Relaxed point defects in TiAs (P63/mmc)

Each is one defect in a periodic cell, named by the atoms that it adds and removes. Nearby atoms may have rearranged, and its site needn't be the most stable one. Unless it was free, the lattice is the bulk crystal's, which may come from another functional.

One interstitial O atom (As24OTi24), relaxed in r2SCAN with the lattice free:
49
Lattice="-3.6653 -6.3485 6.1086 -7.3306 0 -6.1086 3.6653 -6.3484 -6.1086" pbc="T T T"
Ti -3.662 -6.368 -9.227
As -5.562 -5.327 -7.779
As -1.769 -5.336 -7.779
As -3.714 -8.406 -7.592
Ti -5.521 -9.539 -6.145
Ti -7.301 -6.336 -6.15
Ti -0.026 -6.337 -6.15
Ti -3.675 -6.231 -6.12
O -3.663 -4.236 -6.053
Ti -1.93 -3.25 -6.12
Ti -5.384 -3.229 -6.12
As -7.328 -10.585 -4.614
As -3.665 -10.602 -4.641
As -5.494 -7.402 -4.639
As -1.861 -7.417 -4.65
As 1.821 -7.4 -4.641
As -7.319 -4.207 -4.65
As -0.006 -4.239 -4.639
As -5.489 -1.068 -4.639
As -3.663 -4.237 -3.987
Ti -5.483 -9.518 -3.119
Ti -1.859 -9.516 -3.1
Ti -0.051 -6.374 -3.103
Ti -7.319 -6.296 -3.103
Ti -3.668 -6.533 -3.048
Ti -5.649 -3.084 -3.048
Ti -1.671 -3.093 -3.048
As -7.323 -8.395 -1.67
As -1.825 -11.651 -1.573
As -0.007 -8.469 -1.573
As -9.157 -5.286 -1.573
As -5.482 -5.285 -1.568
As -1.845 -5.287 -1.568
As -3.662 -2.137 -1.568
As -3.692 -8.544 -1.483
As 0.082 -2.108 -1.483
Ti -1.807 -9.543 -0.036
Ti -7.327 -6.385 -0.041
Ti -3.655 -6.342 -0.033
Ti -5.49 -3.191 -0.033
Ti -1.844 -3.177 -0.033
As -5.475 -7.434 1.459
As -1.814 -7.404 1.468
As -3.663 -4.237 1.509
Ti -1.845 -9.52 2.99
Ti -7.283 -6.389 3.005
Ti -3.658 -6.383 3.009
Ti -1.807 -3.159 3.009
Ti -3.661 -6.325 6.072
